Relaxed structures from a DFT study of these cases:
- (cyclopentadienyl)trimethoxohafnium adsorbed on amorphous Ta2O5 with 4.7 OH per nm²
- the reaction HfCp(OMe)3 → HfC8H14O3(H)* (in which the surface's O-H bond parts, with what it took from the surface in brackets; HfCp(OMe)3 = (cyclopentadienyl)trimethoxohafnium) on amorphous Ta2O5 with 4.7 OH per nm²
- the reaction O-H* + HfCp(OMe)3 → O-Hf(C5H5)(OMe)2* + MeOH (HfCp(OMe)3 = (cyclopentadienyl)trimethoxohafnium) on amorphous Ta2O5 with 4.7 OH per nm²
- the reaction HfCp(OMe)3 → Hf(C5H5)(OMe)2* + OMe* (HfCp(OMe)3 = (cyclopentadienyl)trimethoxohafnium) on amorphous Ta2O5 with 4.7 OH per nm²
- the reaction O-H* + HfCp(OMe)3 → O-Hf(OMe)3* + CpH (HfCp(OMe)3 = (cyclopentadienyl)trimethoxohafnium) on amorphous Ta2O5 with 4.7 OH per nm²

They can include metastable forms and reference structures, such as a clean host or a free molecule. Learned potentials proposed many of the starting structures, and made any amorphous part.

A slab (C8H26HfO69Ta24), relaxed in r2SCAN+rVV10 with the first 49 atoms held:
128
Lattice="11.1278 0 0 -0.443 11.4116 0 0 0 35" pbc="T T F"
H 3.724 9.519 6
H 2.882 7.387 6.176
O 2.842 9.295 6.318
O 2.924 6.495 6.567
H 0.595 9.244 6.573
H 1.854 0.684 7.546
O 0.745 9.534 7.479
H 6.773 5.905 7.679
O 9.882 7.999 7.74
O 7.698 6.181 7.752
O 4.599 10.292 7.785
O 2.536 0.328 8.125
O 4.84 5.154 8.054
Ta 2.679 9.712 8.248
Ta 3.183 6.081 8.387
O 7.596 0.341 8.471
O 9.711 10.951 8.577
H 5.228 4.592 8.747
O 1.61 5.16 8.701
O 10.525 2.332 8.774
O 10.202 5.142 8.752
Ta 9.133 6.652 8.841
O 3.209 7.957 8.753
Ta 5.841 0.005 9.033
O 1.934 2.64 8.963
Ta 10.502 9.309 9.037
O 4.866 1.625 9.154
Ta 9.224 1.087 9.33
Ta 0.372 3.85 9.551
O 7.918 2.576 9.663
O 1.227 9.526 9.707
Ta 3.028 1.444 9.814
O 8.508 8.423 9.819
O 3.427 10.754 9.916
O -0.254 7.551 10.128
O 3.652 5.792 10.381
O 8.093 5.994 10.474
O 5.946 4.169 10.618
O 5.814 10.594 10.649
Ta 7.89 4.029 10.814
O 9.86 3.814 10.904
O 9.649 0.663 11.041
O 5.704 8.032 10.97
O 10.435 9.963 11.014
O 1.763 1.004 11.234
O 3.557 2.826 11.165
O 1.224 3.877 11.188
Ta 7.494 7.897 11.373
O 2.809 8.551 11.393
Ta 4.328 4.607 11.536
Ta 0.888 8.501 11.513
Ta 4.41 9.514 11.618
Ta 0.192 0.038 12.21
O 1.045 6.839 12.413
O 7.758 9.41 12.421
O 3.72 11.211 12.446
O -0.065 2.069 12.532
O 7.995 3.556 12.594
Ta 1.936 2.697 12.708
O 0.974 9.979 12.732
O 5.319 5.57 12.835
O 2.918 4.561 12.933
Ta 10.049 3.655 12.998
O 7.632 6.846 13.036
O 9.9 5.505 13.232
O 4.819 9.072 13.363
O 9.94 8.355 13.526
O 9.674 11.195 13.606
O 1.553 0.864 13.745
O 3.511 2.228 13.731
O 0.778 3.933 13.803
Ta 1.758 5.846 13.949
Ta 3.392 0.285 14.026
O 3.041 7.217 14.013
Ta 8.555 9.779 14.164
Ta 6.423 5.957 14.294
Ta 9.629 6.861 14.624
O 9.381 3.127 14.716
O 7.067 10.77 14.759
O 6.125 4.166 15.046
O 0.323 6.527 15.006
O 2.754 10.014 14.984
Ta 3.888 8.489 15.138
O 8.173 5.523 15.219
O 4.821 0.58 15.339
O 5.463 7.138 15.253
O 8.222 8.26 15.351
H 10.57 0.687 15.524
H 3.309 4.624 15.636
Ta 7.794 3.532 15.688
O 2.522 5.179 15.672
O 7.292 1.771 15.945
O 9.624 10.139 16.001
Ta 6.4 0.062 16.187
O 5.178 9.54 16.347
C 10.277 11.372 16.318
H 0.221 11.189 16.428
H 2.852 6.703 16.545
O 3.096 7.653 16.646
O 9.728 7.016 16.747
H 10.351 5.04 16.818
H 5.8 8.928 16.852
H 10.313 0.364 17.246
C 10.459 5.966 17.385
H 0.394 6.205 17.421
Hf 8.7 8.787 17.419
O 7.42 10.602 17.408
O 8.066 3.894 17.539
O 6.889 8.006 17.719
O 5.839 0.549 18.013
H 4.957 0.908 18.137
H 6.746 5.982 18.122
H 5.217 6.892 18.13
H 7.839 3.203 18.171
H 7.04 10.704 18.29
H 10.057 5.795 18.382
C 6.278 6.934 18.395
H 0.175 10.346 18.586
H 0.213 7.718 18.876
C 10.503 9.754 18.998
C 10.519 8.357 19.151
H 6.358 7.059 19.483
C 9.27 10.231 19.495
H 8.95 11.262 19.502
C 9.285 7.96 19.721
C 8.519 9.127 19.944
H 8.978 6.951 19.954
H 7.518 9.157 20.35

A slab (C8H26HfO69Ta24), relaxed in r2SCAN+rVV10 with the first 49 atoms held:
128
Lattice="11.1278 0 0 -0.443 11.4116 0 0 0 35" pbc="T T F"
H 3.724 9.519 6
H 2.882 7.387 6.176
O 2.842 9.295 6.318
O 2.924 6.495 6.567
H 0.595 9.244 6.573
H 1.854 0.684 7.546
O 0.745 9.534 7.479
H 6.773 5.905 7.679
O 9.882 7.999 7.74
O 7.698 6.181 7.752
O 4.599 10.292 7.785
O 2.536 0.328 8.125
O 4.84 5.154 8.054
Ta 2.679 9.712 8.248
Ta 3.183 6.081 8.387
O 7.596 0.341 8.471
O 9.711 10.951 8.577
H 5.228 4.592 8.747
O 1.61 5.16 8.701
O 10.525 2.332 8.774
O 10.202 5.142 8.752
Ta 9.133 6.652 8.841
O 3.209 7.957 8.753
Ta 5.841 0.005 9.033
O 1.934 2.64 8.963
Ta 10.502 9.309 9.037
O 4.866 1.625 9.154
Ta 9.224 1.087 9.33
Ta 0.372 3.85 9.551
O 7.918 2.576 9.663
O 1.227 9.526 9.707
Ta 3.028 1.444 9.814
O 8.508 8.423 9.819
O 3.427 10.754 9.916
O -0.254 7.551 10.128
O 3.652 5.792 10.381
O 8.093 5.994 10.474
O 5.946 4.169 10.618
O 5.814 10.594 10.649
Ta 7.89 4.029 10.814
O 9.86 3.814 10.904
O 9.649 0.663 11.041
O 5.704 8.032 10.97
O 10.435 9.963 11.014
O 1.763 1.004 11.234
O 3.557 2.826 11.165
O 1.224 3.877 11.188
Ta 7.494 7.897 11.373
O 2.809 8.551 11.393
Ta 4.342 4.61 11.538
Ta 0.812 8.406 11.562
Ta 4.376 9.523 11.598
Ta -0.202 11.4 12.217
O 1.235 6.679 12.288
O 7.722 9.474 12.352
O 3.77 11.221 12.514
O -0.057 2.03 12.581
O 7.991 3.49 12.556
Ta 1.935 2.708 12.707
O 1.024 9.996 12.704
O 2.949 4.554 12.933
O 5.39 5.535 12.865
O 10.333 8.1 12.914
Ta 10.019 3.621 12.991
O 7.727 6.868 13.032
O 9.829 5.449 13.19
O 4.865 9.04 13.335
O 3.56 2.305 13.73
O 9.723 11.107 13.697
O 1.641 0.872 13.768
O 0.775 3.937 13.796
Ta 1.812 5.849 13.935
Ta 3.495 0.401 14.086
O 2.982 7.333 14.089
Ta 8.128 10.245 14.064
O 7.115 0.029 14.237
Ta 6.515 5.977 14.298
Ta 9.68 7.069 14.295
O 9.253 3.149 14.704
O 8.399 8.568 14.8
O 0.295 6.496 14.862
O 6.416 4.206 15.069
Ta 3.977 8.567 15.093
O 2.893 10.114 15.057
O 5.511 7.123 15.243
O 8.276 5.874 15.409
O 4.841 0.795 15.506
H 3.286 4.5 15.621
H 0.032 9.02 15.617
O 2.618 5.193 15.652
Ta 8 3.711 15.994
Ta 6.537 0.316 16.107
O 5.5 9.64 16.051
O 8.006 10.767 16.145
H -0.104 3.112 16.356
H 6.185 9.022 16.369
O 7.391 2.009 16.478
O 9.942 7.563 16.472
H 3.066 6.826 16.633
C -0.21 8.601 16.6
H 0.428 4.766 16.688
O 3.283 7.777 16.708
H 8.223 10.076 16.78
C 10.926 3.951 17.044
H 0.717 8.214 17.027
O 9.556 4.371 17.111
H 10.522 9.411 17.216
H 6.351 5.074 17.577
O 7.269 4.79 17.652
Hf 8.763 6.41 17.674
O 7.19 7.622 17.666
H 0.118 3.642 18.042
H 5.154 7.776 17.993
O 5.851 11.406 17.988
H 5.431 10.621 18.344
C 6.095 7.74 18.549
H 0.536 6.045 18.893
H 10.651 8.504 19.218
H 6.184 8.655 19.15
C 10.69 6.279 19.298
H 6.039 6.9 19.252
C 10.15 7.58 19.456
H 9.81 4.281 19.741
C 9.725 5.356 19.754
C 8.858 7.456 20
C 8.584 6.08 20.167
H 8.186 8.27 20.217
H 7.668 5.648 20.54

A slab (C8H26HfO69Ta24), relaxed in r2SCAN+rVV10 with the first 49 atoms held:
128
Lattice="11.1278 0 0 -0.443 11.4116 0 0 0 35" pbc="T T F"
H 3.724 9.519 6
H 2.882 7.387 6.176
O 2.842 9.295 6.318
O 2.924 6.495 6.567
H 0.595 9.244 6.573
H 1.854 0.684 7.546
O 0.745 9.534 7.479
H 6.773 5.905 7.679
O 9.882 7.999 7.74
O 7.698 6.181 7.752
O 4.599 10.292 7.785
O 2.536 0.328 8.125
O 4.84 5.154 8.054
Ta 2.679 9.712 8.248
Ta 3.183 6.081 8.387
O 7.596 0.341 8.471
O 9.711 10.951 8.577
H 5.228 4.592 8.747
O 1.61 5.16 8.701
O 10.525 2.332 8.774
O 10.202 5.142 8.752
Ta 9.133 6.652 8.841
O 3.209 7.957 8.753
Ta 5.841 0.005 9.033
O 1.934 2.64 8.963
Ta 10.502 9.309 9.037
O 4.866 1.625 9.154
Ta 9.224 1.087 9.33
Ta 0.372 3.85 9.551
O 7.918 2.576 9.663
O 1.227 9.526 9.707
Ta 3.028 1.444 9.814
O 8.508 8.423 9.819
O 3.427 10.754 9.916
O -0.254 7.551 10.128
O 3.652 5.792 10.381
O 8.093 5.994 10.474
O 5.946 4.169 10.618
O 5.814 10.594 10.649
Ta 7.89 4.029 10.814
O 9.86 3.814 10.904
O 9.649 0.663 11.041
O 5.704 8.032 10.97
O 10.435 9.963 11.014
O 1.763 1.004 11.234
O 3.557 2.826 11.165
O 1.224 3.877 11.188
Ta 7.494 7.897 11.373
O 2.809 8.551 11.393
Ta 4.317 4.614 11.553
Ta 0.8 8.397 11.573
Ta 4.362 9.526 11.566
Ta -0.215 11.398 12.218
O 1.276 6.786 12.478
O 7.707 9.399 12.468
O 3.767 11.156 12.532
O -0.053 2.028 12.56
O 7.995 3.506 12.591
Ta 1.943 2.72 12.712
O 10.215 8.074 12.737
O 0.992 9.979 12.72
O 5.352 5.576 12.844
Ta 10.011 3.568 13.017
O 2.917 4.596 12.962
O 9.962 5.413 12.996
O 7.707 6.82 12.986
O 4.871 8.983 13.332
O 3.575 2.257 13.652
O 9.681 11.107 13.682
O 1.611 0.868 13.78
O 0.773 3.91 13.831
Ta 3.452 0.363 14.09
Ta 1.714 5.778 14.111
Ta 9.64 6.984 14.095
Ta 8.185 10.148 14.175
O 6.645 11.237 14.244
Ta 6.491 5.939 14.287
O 2.968 7.225 14.392
O 9.401 3.194 14.803
O 0.121 6.601 14.973
O 8.663 8.477 14.962
Ta 4.091 8.567 15.03
O 2.892 10.027 14.992
O 6.256 4.229 15.139
O 8.297 5.677 15.137
O 5.671 7.206 15.26
O 4.77 0.774 15.489
O 2.367 5.123 15.761
Ta 7.928 3.752 15.876
Ta 6.488 0.284 16.069
O 5.406 9.679 16.137
O 7.304 1.99 16.206
O 8.025 10.792 16.153
H 3.179 5.155 16.328
H 4.457 3.194 16.72
H 2.856 7.234 16.823
H 5.712 9.142 16.945
H 8.369 10.306 16.906
O 3.657 7.765 16.951
H 7.942 8.255 17.237
O 4.424 5.137 17.396
O 8.163 4.326 17.625
C 4.489 3.746 17.662
O 6.378 0.075 17.977
H 7.484 4.877 18.136
H 5.413 3.496 18.193
O 6.092 8.295 18.162
C 7.507 8.349 18.238
H 3.638 3.434 18.28
H 5.733 10.664 18.433
Hf 4.818 6.728 18.523
H 7.818 9.299 18.694
H 7.901 7.535 18.848
H 1.95 8.015 19.046
O 6.478 5.676 19.102
H 2.068 5.347 19.32
C 2.665 7.469 19.641
C 2.724 6.064 19.793
H 8.037 4.853 20.165
C 7.152 5.476 20.327
C 3.727 8.039 20.38
H 3.959 9.091 20.45
C 3.829 5.763 20.617
H 7.483 6.423 20.769
H 4.16 4.774 20.896
C 4.45 6.986 20.982
H 6.51 4.967 21.053
H 5.322 7.094 21.608

A slab (C8H26HfO69Ta24), relaxed in r2SCAN+rVV10 with the first 49 atoms held:
128
Lattice="11.1278 0 0 -0.443 11.4116 0 0 0 35" pbc="T T F"
H 3.724 9.519 6
H 2.882 7.387 6.176
O 2.842 9.295 6.318
O 2.924 6.495 6.567
H 0.595 9.244 6.573
H 1.854 0.684 7.546
O 0.745 9.534 7.479
H 6.773 5.905 7.679
O 9.882 7.999 7.74
O 7.698 6.181 7.752
O 4.599 10.292 7.785
O 2.536 0.328 8.125
O 4.84 5.154 8.054
Ta 2.679 9.712 8.248
Ta 3.183 6.081 8.387
O 7.596 0.341 8.471
O 9.711 10.951 8.577
H 5.228 4.592 8.747
O 1.61 5.16 8.701
O 10.525 2.332 8.774
O 10.202 5.142 8.752
Ta 9.133 6.652 8.841
O 3.209 7.957 8.753
Ta 5.841 0.005 9.033
O 1.934 2.64 8.963
Ta 10.502 9.309 9.037
O 4.866 1.625 9.154
Ta 9.224 1.087 9.33
Ta 0.372 3.85 9.551
O 7.918 2.576 9.663
O 1.227 9.526 9.707
Ta 3.028 1.444 9.814
O 8.508 8.423 9.819
O 3.427 10.754 9.916
O -0.254 7.551 10.128
O 3.652 5.792 10.381
O 8.093 5.994 10.474
O 5.946 4.169 10.618
O 5.814 10.594 10.649
Ta 7.89 4.029 10.814
O 9.86 3.814 10.904
O 9.649 0.663 11.041
O 5.704 8.032 10.97
O 10.435 9.963 11.014
O 1.763 1.004 11.234
O 3.557 2.826 11.165
O 1.224 3.877 11.188
Ta 7.494 7.897 11.373
O 2.809 8.551 11.393
Ta 4.325 4.606 11.545
Ta 0.814 8.42 11.544
Ta 4.376 9.52 11.608
Ta -0.195 11.4 12.213
O 1.232 6.736 12.388
O 7.711 9.405 12.475
O 3.786 11.226 12.517
O -0.048 2.021 12.576
O 7.988 3.496 12.573
Ta 1.934 2.728 12.721
O 10.237 8.087 12.733
O 1.002 9.978 12.716
O 5.372 5.503 12.882
Ta 10.006 3.568 13.001
O 2.912 4.619 12.952
O 9.939 5.417 13.005
O 7.703 6.826 12.997
O 4.831 9.012 13.343
O 3.559 2.336 13.721
O 9.727 11.098 13.701
O 1.66 0.873 13.758
O 0.771 3.925 13.828
Ta 1.739 5.848 14.017
Ta 3.519 0.417 14.09
Ta 9.657 6.999 14.086
Ta 8.214 10.164 14.165
Ta 6.494 5.938 14.314
O 2.96 7.278 14.253
O 6.759 11.358 14.256
O 9.334 3.183 14.742
O 0.151 6.598 14.962
O 8.679 8.484 14.956
O 2.932 10.127 15.042
Ta 4.01 8.572 15.139
O 6.341 4.268 15.247
O 8.318 5.736 15.175
O 5.636 7.221 15.248
O 4.894 0.843 15.456
O 2.447 5.152 15.737
H 3.025 4.383 15.777
Ta 8.058 3.842 16.006
Ta 6.592 0.387 16.083
O 5.46 9.724 16.109
O 8.026 10.73 16.189
O 7.442 2.066 16.343
H 6.081 9.145 16.569
H 10.563 4.484 16.737
H 3.103 6.921 16.809
O 3.445 7.83 16.82
H 7.476 7.391 16.914
H 8.355 10.197 16.921
O 9.688 4.416 17.138
H 10.024 8.131 17.304
O 7.466 4.478 17.848
H 5.46 4.998 17.906
C 7.946 7.546 17.873
O 6.358 0.154 17.975
H 1.564 5.534 18.028
H 5.813 3.26 18.099
C 9.295 7.931 18.077
C 6.144 4.27 18.351
H 5.522 10.807 18.41
Hf 9.133 5.529 18.913
H 1.198 7.056 18.859
C 1.188 5.964 18.963
C 7.355 7.333 19.14
O -0.098 5.491 19.244
H 6.337 7.018 19.319
H 6.163 4.378 19.436
C 9.528 7.962 19.473
H 1.874 5.689 19.771
H 10.468 8.194 19.951
C 8.334 7.594 20.129
O 8.62 4.51 20.461
H 8.197 7.508 21.197
C 9.007 4.187 21.766
H 10.097 4.217 21.868
H 8.66 3.18 22.017
H 8.57 4.889 22.485

A slab (C8H26HfO69Ta24), relaxed in r2SCAN+rVV10 with the first 49 atoms held:
128
Lattice="11.1278 0 0 -0.443 11.4116 0 0 0 35" pbc="T T F"
H 3.724 9.519 6
H 2.882 7.387 6.176
O 2.842 9.295 6.318
O 2.924 6.495 6.567
H 0.595 9.244 6.573
H 1.854 0.684 7.546
O 0.745 9.534 7.479
H 6.773 5.905 7.679
O 9.882 7.999 7.74
O 7.698 6.181 7.752
O 4.599 10.292 7.785
O 2.536 0.328 8.125
O 4.84 5.154 8.054
Ta 2.679 9.712 8.248
Ta 3.183 6.081 8.387
O 7.596 0.341 8.471
O 9.711 10.951 8.577
H 5.228 4.592 8.747
O 1.61 5.16 8.701
O 10.525 2.332 8.774
O 10.202 5.142 8.752
Ta 9.133 6.652 8.841
O 3.209 7.957 8.753
Ta 5.841 0.005 9.033
O 1.934 2.64 8.963
Ta 10.502 9.309 9.037
O 4.866 1.625 9.154
Ta 9.224 1.087 9.33
Ta 0.372 3.85 9.551
O 7.918 2.576 9.663
O 1.227 9.526 9.707
Ta 3.028 1.444 9.814
O 8.508 8.423 9.819
O 3.427 10.754 9.916
O -0.254 7.551 10.128
O 3.652 5.792 10.381
O 8.093 5.994 10.474
O 5.946 4.169 10.618
O 5.814 10.594 10.649
Ta 7.89 4.029 10.814
O 9.86 3.814 10.904
O 9.649 0.663 11.041
O 5.704 8.032 10.97
O 10.435 9.963 11.014
O 1.763 1.004 11.234
O 3.557 2.826 11.165
O 1.224 3.877 11.188
Ta 7.494 7.897 11.373
O 2.809 8.551 11.393
Ta 4.33 4.609 11.547
Ta 0.812 8.416 11.547
Ta 4.375 9.519 11.606
Ta -0.194 11.399 12.212
O 1.229 6.726 12.373
O 7.713 9.411 12.469
O 3.782 11.224 12.517
O -0.043 2.021 12.572
O 7.988 3.494 12.567
Ta 1.936 2.724 12.719
O 1.005 9.978 12.716
O 10.241 8.086 12.753
O 5.38 5.505 12.882
Ta 10.013 3.575 12.987
O 2.918 4.61 12.954
O 9.925 5.421 13.023
O 7.705 6.836 13.005
O 4.833 9.013 13.34
O 3.56 2.328 13.722
O 9.731 11.099 13.702
O 1.657 0.871 13.76
O 0.771 3.925 13.826
Ta 1.746 5.848 14.007
Ta 3.513 0.411 14.089
Ta 9.655 7.007 14.114
O 2.967 7.279 14.22
Ta 8.212 10.17 14.158
Ta 6.502 5.941 14.32
O 6.763 11.373 14.258
O 9.318 3.155 14.714
O 0.167 6.595 14.943
O 8.666 8.499 14.969
Ta 4.004 8.566 15.132
O 2.928 10.124 15.051
O 6.355 4.251 15.221
O 8.323 5.737 15.19
O 5.62 7.21 15.25
O 4.889 0.84 15.459
O 2.446 5.178 15.745
H 3.009 4.399 15.79
Ta 8.067 3.817 15.987
Ta 6.584 0.387 16.085
O 5.47 9.717 16.082
O 8.03 10.753 16.186
O 7.433 2.063 16.385
H 6.136 9.119 16.445
H 10.528 4.53 16.614
H 3.113 6.881 16.772
O 3.414 7.806 16.795
H 10.747 8.769 16.8
H 8.379 10.241 16.921
O 9.717 4.338 17.103
H 7.503 8.048 17.445
H 0.894 7.765 17.496
H 5.441 4.894 17.56
C -0.123 8.134 17.654
O 7.473 4.554 17.809
O 10.095 7.072 17.757
O 6.335 0.124 17.975
H 5.95 7.549 18.159
C 6.126 4.456 18.289
H 5.877 3.403 18.435
C 6.968 7.883 18.399
H 5.457 10.769 18.355
H -0.141 8.748 18.562
Hf 9.096 5.732 18.692
H 6.895 8.847 18.922
H 6.051 5 19.23
O 7.635 6.954 19.204
H 0.557 4.038 19.33
H 9.37 2.83 19.937
C 10.887 4.459 19.924
C 9.665 3.823 20.242
H 0.505 6.51 20.372
C 10.855 5.766 20.465
C 8.877 4.736 20.981
C 9.613 5.937 21.12
H 7.879 4.561 21.354
H 9.264 6.837 21.6

A slab (H12O66Ta24), relaxed in r2SCAN+rVV10 with the first 49 atoms held:
102
Lattice="11.1278 0 0 -0.443 11.4116 0 0 0 35" pbc="T T F"
H 3.724 9.519 6
H 2.882 7.387 6.176
O 2.842 9.295 6.318
O 2.924 6.495 6.567
H 0.595 9.244 6.573
H 1.854 0.684 7.546
O 0.745 9.534 7.479
H 6.773 5.905 7.679
O 9.882 7.999 7.74
O 7.698 6.181 7.752
O 4.599 10.292 7.785
O 2.536 0.328 8.125
O 4.84 5.154 8.054
Ta 2.679 9.712 8.248
Ta 3.183 6.081 8.387
O 7.596 0.341 8.471
O 9.711 10.951 8.577
H 5.228 4.592 8.747
O 1.61 5.16 8.701
O 10.525 2.332 8.774
O 10.202 5.142 8.752
Ta 9.133 6.652 8.841
O 3.209 7.957 8.753
Ta 5.841 0.005 9.033
O 1.934 2.64 8.963
Ta 10.502 9.309 9.037
O 4.866 1.625 9.154
Ta 9.224 1.087 9.33
Ta 0.372 3.85 9.551
O 7.918 2.576 9.663
O 1.227 9.526 9.707
Ta 3.028 1.444 9.814
O 8.508 8.423 9.819
O 3.427 10.754 9.916
O -0.254 7.551 10.128
O 3.652 5.792 10.381
O 8.093 5.994 10.474
O 5.946 4.169 10.618
O 5.814 10.594 10.649
Ta 7.89 4.029 10.814
O 9.86 3.814 10.904
O 9.649 0.663 11.041
O 5.704 8.032 10.97
O 10.435 9.963 11.014
O 1.763 1.004 11.234
O 3.557 2.826 11.165
O 1.224 3.877 11.188
Ta 7.494 7.897 11.373
O 2.809 8.551 11.393
Ta 4.332 4.613 11.55
Ta 0.812 8.433 11.553
Ta 4.372 9.528 11.607
Ta 0.265 0 12.211
O 1.172 6.764 12.402
O 7.648 9.488 12.39
O 3.779 11.261 12.445
O -0.057 2.028 12.564
O 8.003 3.512 12.582
Ta 1.943 2.721 12.726
O 1.024 9.985 12.705
O 10.127 8.181 12.825
O 2.92 4.629 12.94
O 5.386 5.511 12.893
Ta 10.048 3.596 12.977
O 9.936 5.459 12.976
O 7.679 6.899 13.035
O 4.82 9.088 13.358
O 1.662 0.897 13.731
O 3.551 2.347 13.741
O 9.826 11.089 13.74
O 0.775 3.946 13.802
Ta 3.546 0.405 14.05
Ta 1.787 5.864 14.02
Ta 8.401 9.954 14.048
Ta 9.694 6.952 14.15
O 2.999 7.294 14.163
Ta 6.469 5.996 14.346
O 9.39 3.202 14.738
O 7.205 11.012 14.91
O 0.198 6.585 14.971
O 2.848 10.136 15.011
O 8.317 5.71 15.15
O 8.771 8.469 15.112
O 5.622 7.31 15.241
Ta 3.957 8.607 15.156
O 4.999 0.731 15.274
O 6.255 4.343 15.317
O 2.518 5.177 15.702
H 3.166 4.472 15.789
Ta 7.989 3.748 15.876
O 7.396 2.028 16.261
O 5.268 9.738 16.303
Ta 6.473 0.323 16.429
H 2.983 6.87 16.741
O 3.296 7.79 16.735
H 5.895 9.168 16.767
O 8.543 4.274 17.595
O 7.25 10.924 17.689
H 4.509 1.116 17.884
O 5.411 0.8 17.959
H 8.63 3.71 18.367
H 7.091 10.739 18.616

A slab (C8H26HfO69Ta24), relaxed in r2SCAN+rVV10 with the first 49 atoms held:
128
Lattice="11.1278 0 0 -0.443 11.4116 0 0 0 35" pbc="T T F"
H 3.724 9.519 6
H 2.882 7.387 6.176
O 2.842 9.295 6.318
O 2.924 6.495 6.567
H 0.595 9.244 6.573
H 1.854 0.684 7.546
O 0.745 9.534 7.479
H 6.773 5.905 7.679
O 9.882 7.999 7.74
O 7.698 6.181 7.752
O 4.599 10.292 7.785
O 2.536 0.328 8.125
O 4.84 5.154 8.054
Ta 2.679 9.712 8.248
Ta 3.183 6.081 8.387
O 7.596 0.341 8.471
O 9.711 10.951 8.577
H 5.228 4.592 8.747
O 1.61 5.16 8.701
O 10.525 2.332 8.774
O 10.202 5.142 8.752
Ta 9.133 6.652 8.841
O 3.209 7.957 8.753
Ta 5.841 0.005 9.033
O 1.934 2.64 8.963
Ta 10.502 9.309 9.037
O 4.866 1.625 9.154
Ta 9.224 1.087 9.33
Ta 0.372 3.85 9.551
O 7.918 2.576 9.663
O 1.227 9.526 9.707
Ta 3.028 1.444 9.814
O 8.508 8.423 9.819
O 3.427 10.754 9.916
O -0.254 7.551 10.128
O 3.652 5.792 10.381
O 8.093 5.994 10.474
O 5.946 4.169 10.618
O 5.814 10.594 10.649
Ta 7.89 4.029 10.814
O 9.86 3.814 10.904
O 9.649 0.663 11.041
O 5.704 8.032 10.97
O 10.435 9.963 11.014
O 1.763 1.004 11.234
O 3.557 2.826 11.165
O 1.224 3.877 11.188
Ta 7.494 7.897 11.373
O 2.809 8.551 11.393
Ta 0.814 8.467 11.535
Ta 4.335 4.607 11.552
Ta 4.384 9.505 11.619
Ta 0.247 0.008 12.209
O 1.261 6.8 12.492
O 7.707 9.411 12.465
O 3.824 11.215 12.522
O -0.041 2.017 12.568
O 7.974 3.532 12.572
Ta 1.946 2.715 12.726
O 10.251 8.09 12.73
O 1.016 9.996 12.703
O 5.38 5.487 12.895
Ta 9.993 3.55 13.001
O 2.914 4.627 12.989
O 7.712 6.825 13.006
O 9.98 5.41 13.063
O 4.785 8.925 13.33
O 3.58 2.327 13.682
O 9.76 11.081 13.698
O 1.676 0.875 13.758
O 0.77 3.902 13.837
Ta 1.708 5.824 14.008
Ta 3.551 0.409 14.09
Ta 9.646 7.025 14.093
Ta 8.215 10.194 14.146
O 7.279 0.053 14.202
Ta 6.513 5.905 14.341
O 3.013 7.047 14.552
O 9.303 3.047 14.669
O 0.123 6.648 15.044
O 8.668 8.509 14.955
O 2.969 10.09 14.981
O 8.354 5.774 15.208
Ta 4.061 8.547 15.216
O 6.458 4.251 15.253
O 5.634 7.154 15.308
O 4.934 0.849 15.418
O 5.635 9.718 15.894
Ta 6.664 0.465 16.038
H 10.751 3.866 16.03
O 1.834 5.021 15.972
Ta 8.21 3.907 16.061
O 8.097 10.806 16.152
O 7.514 2.093 16.362
H 2.701 5.013 16.401
H 6.236 9.146 16.385
O 10.199 4.391 16.63
H -0.321 8.746 16.743
H 8.43 10.288 16.891
O 3.564 8.203 16.976
H 8.752 7.034 17.124
H 3.132 7.394 17.441
Hf 0.54 5.788 17.53
C 10.646 8.115 17.605
O 7.77 4.297 17.845
C 9.572 7.207 17.801
O 6.353 0.076 17.896
O 2.5 6.239 18.081
H 5.413 10.721 18.194
C 0.368 8.025 18.728
H 6.963 2.689 18.834
O 0.722 4.331 18.782
H 10.279 3.006 18.902
H 1.293 8.567 18.857
C 7.258 3.725 19.023
C 9.764 6.569 19.046
H 6.385 4.296 19.348
H 4.146 6.26 19.305
C 3.056 6.19 19.375
C -0.056 3.444 19.521
H 9.124 5.807 19.462
C -0.176 7.071 19.618
H 8.013 3.746 19.813
H 0.57 2.634 19.908
H 2.786 5.25 19.863
H 2.703 7.02 20.001
H 10.601 3.95 20.376
H 0.263 6.748 20.549
